Relaxed structures: Pmc21 ScAlN2(010) [wurtzite (10-10)] on Pn-3m Cu2O(110)

3 cells of ScAlN2(010) on 2 of Cu2O(110), with [10-1] along [1-10]; the film is strained by +4.2% and −0.8% in the plane and −1.7% along its normal. The learned potential PET-MAD placed the film on the substrate, for up to three pairs of terminations. DFT then relaxed up to 6 Å on each side of the interface, with the rest of the substrate held and the rest of the film rigid, and the same atoms of each slab alone.

The strained slab of Pmc21 ScAlN2(010) [wurtzite (10-10)] alone (24 Al, 48 N and 24 Sc atoms), relaxed in r2SCAN+rVV10:
96
Lattice="0 5.996 0 -8.4796 0 0 0 0 34.56" pbc="T T F"
N -8.248 0.071 6.829
Sc -7.064 1.745 6.787
N -2.594 2.07 6.829
Sc -1.411 3.744 6.787
N -5.421 4.069 6.829
Sc -4.237 5.742 6.787
Al -1.422 0.729 7.607
Al -4.249 2.728 7.607
Al -7.075 4.727 7.607
N -5.358 1.159 7.725
N -8.185 3.158 7.725
N -2.531 5.157 7.725
N -1.121 1.156 9.426
N -3.947 3.155 9.426
N -6.774 5.153 9.426
Al -5.69 0.69 9.525
Al -0.037 2.689 9.525
Al -2.863 4.688 9.525
N -4.056 0.003 10.382
Sc -2.797 1.783 10.427
N -6.883 2.001 10.382
Sc -5.624 3.781 10.427
N -1.229 4 10.382
Sc -8.45 5.78 10.427
N -8.298 0.001 12.55
Sc -7.037 1.78 12.504
N -2.645 1.999 12.55
Sc -1.384 3.779 12.504
N -5.471 3.998 12.55
Sc -4.21 5.777 12.504
Al -1.445 0.693 13.432
Al -4.271 2.691 13.432
Al -7.098 4.69 13.432
N -5.358 1.155 13.532
N -8.185 3.154 13.532
N -2.531 5.153 13.532
N -1.118 1.155 15.209
N -3.945 3.154 15.209
N -6.771 5.152 15.209
Al -5.684 0.693 15.311
Al -0.03 2.691 15.311
Al -2.857 4.69 15.311
N -4.058 0.001 16.194
Sc -2.796 1.781 16.239
N -6.884 1.999 16.194
Sc -5.623 3.779 16.239
N -1.231 3.998 16.194
Sc -8.449 5.778 16.239
Sc -7.037 1.78 18.321
Sc -1.384 3.779 18.321
Sc -4.21 5.777 18.321
N -8.298 0.001 18.367
N -2.645 1.999 18.367
N -5.471 3.998 18.367
Al -1.445 0.693 19.249
Al -4.271 2.691 19.249
Al -7.098 4.69 19.249
N -5.358 1.155 19.35
N -8.185 3.154 19.35
N -2.531 5.153 19.35
N -1.118 1.155 21.027
N -3.945 3.154 21.027
N -6.771 5.152 21.027
Al -5.684 0.693 21.128
Al -0.03 2.691 21.128
Al -2.857 4.69 21.128
N -4.058 0.001 22.011
N -6.884 1.999 22.011
N -1.231 3.998 22.011
Sc -2.796 1.781 22.057
Sc -5.623 3.779 22.057
Sc -8.449 5.778 22.057
Sc -7.035 1.786 24.133
Sc -1.382 3.785 24.133
Sc -4.209 5.783 24.133
N -8.299 0 24.179
N -2.646 1.999 24.179
N -5.472 3.998 24.179
Al -1.447 0.697 25.03
Al -4.273 2.696 25.03
Al -7.1 4.694 25.03
N -5.358 1.162 25.13
N -8.184 3.161 25.13
N -2.531 5.16 25.13
N -1.113 1.165 26.823
N -3.939 3.164 26.823
N -6.766 5.162 26.823
Al -5.657 0.736 26.949
Al -0.004 2.734 26.949
Al -2.831 4.733 26.949
N -4.007 0.069 27.73
Sc -2.824 1.744 27.748
N -6.833 2.068 27.73
Sc -5.65 3.743 27.748
N -1.18 4.067 27.73
Sc -8.477 5.741 27.748
